Relaxed surfaces of Ac2S3 (R-3c)

Miller indices refer to the conventional cell with roughly a = 7.5 Å, c = 19.8 Å. A slab's termination, or an adsorbate's site, needn't be the most stable one. Unless it was free, the lattice is the bulk crystal's, which may come from another functional.

A (01-12) slab (12 Ac and 18 S atoms), relaxed in r2SCAN:
30
Lattice="7.6215 0 0 0 7.8793 0 0 0 29.922" pbc="T T F"
S 4.937 1.388 7.958
S 6.495 5.328 7.958
Ac 7.47 2.629 8.423
Ac 3.962 6.569 8.423
S 1.603 0.404 9.38
S 2.208 4.343 9.38
Ac 3.775 2.137 10.586
Ac 0.035 6.076 10.586
S 6.536 3.203 11.094
S 4.896 7.142 11.094
S 2.704 1.694 13.351
S 1.107 5.634 13.351
Ac 0.011 2.84 13.817
Ac 3.8 6.78 13.817
S 6.017 0.634 14.961
S 5.416 4.574 14.961
Ac 3.8 2.367 16.105
Ac 0.011 6.307 16.105
S 1.107 3.513 16.571
S 2.704 7.453 16.571
S 4.896 2.005 18.828
S 6.536 5.944 18.828
Ac 0.035 3.071 19.336
Ac 3.775 7.01 19.336
S 1.603 0.864 20.542
S 2.208 4.804 20.542
Ac 3.962 2.578 21.499
Ac 7.47 6.518 21.499
S 6.495 3.819 21.964
S 4.937 7.759 21.964

A (11-20) slab (12 Ac and 18 S atoms), relaxed in r2SCAN:
30
Lattice="7.8793 0 0 0.5071 10.9505 0 0 0 26.6283" pbc="T T F"
S 4.32 8.213 8.101
S 1.207 1.18 8.551
S 6.926 4.295 8.551
Ac 6.385 1.611 9.568
Ac 1.748 3.864 9.568
Ac 6.355 6.987 9.554
Ac 2.285 9.439 9.554
S 1.422 6.668 10.528
S 7.218 9.758 10.528
S 4.066 2.738 11.131
S 0.127 2.738 11.78
S 5.387 6.616 12.262
S 3.253 9.809 12.262
Ac 2.582 7.035 13.256
Ac 6.058 9.391 13.256
Ac 2.329 1.56 13.372
Ac 5.804 3.915 13.372
S 5.134 1.141 14.366
S 2.999 4.334 14.366
S 0.38 8.213 14.848
S 4.32 8.213 15.498
S 1.168 1.193 16.1
S 6.965 4.283 16.1
Ac 6.101 1.511 17.074
Ac 2.031 3.964 17.074
Ac 6.639 7.086 17.061
Ac 2.001 9.34 17.061
S 1.46 6.656 18.078
S 7.18 9.77 18.078
S 4.066 2.738 18.527

A (11-26) slab (20 Ac and 30 S atoms), relaxed in r2SCAN with the first 22 atoms held:
50
Lattice="10.9622 0 0 -5.2989 12.0906 0 0 0 29.6407" pbc="T T F"
S -0.477 2.193 12.143
S 1.935 8.054 12.536
Ac -0.765 9.273 12.686
Ac 4.716 9.273 12.686
S 5.004 0.106 12.861
S 3.47 3.608 12.861
S 7.416 2.935 14.298
S 3.652 11.524 14.298
Ac 2.405 5.859 14.474
Ac 7.887 5.859 14.474
S 5.186 7.077 14.624
S 1.935 0.848 15.017
Ac -0.765 2.067 15.167
Ac 4.716 2.067 15.167
S -0.295 4.99 15.342
S -1.829 8.492 15.342
S 3.652 4.318 16.779
S 2.117 7.819 16.779
Ac -2.893 10.743 16.955
Ac 2.588 10.743 16.955
S -0.112 11.962 17.104
S 7.598 5.732 17.498
S -2.162 6.033 8.035
Ac -3.049 8.164 9.505
S 1.911 5.128 9.552
Ac 2.112 8.153 9.669
S -0.453 9.427 9.762
S 7.146 3.114 10.129
Ac -1.102 4.473 10.068
S 5.08 7.37 10.308
Ac 4.659 4.582 10.382
S 3.441 10.656 10.431
S -2.051 6.622 11.808
S -3.54 10.187 11.845
Ac 7.738 0.891 11.902
Ac 2.161 0.94 12.163
Ac 4.961 6.986 17.478
Ac -0.617 7.034 17.739
S 9.173 1.303 17.833
S 5.363 9.829 17.796
S -1.619 9.36 19.209
S 2.042 0.555 19.333
Ac 2.463 3.343 19.258
S -0.025 4.811 19.511
Ac 8.223 3.453 19.573
S 2.275 10.589 19.879
Ac -0.29 11.863 19.972
S 5.21 2.797 20.088
Ac 4.872 11.852 20.135
S 9.284 1.892 21.605
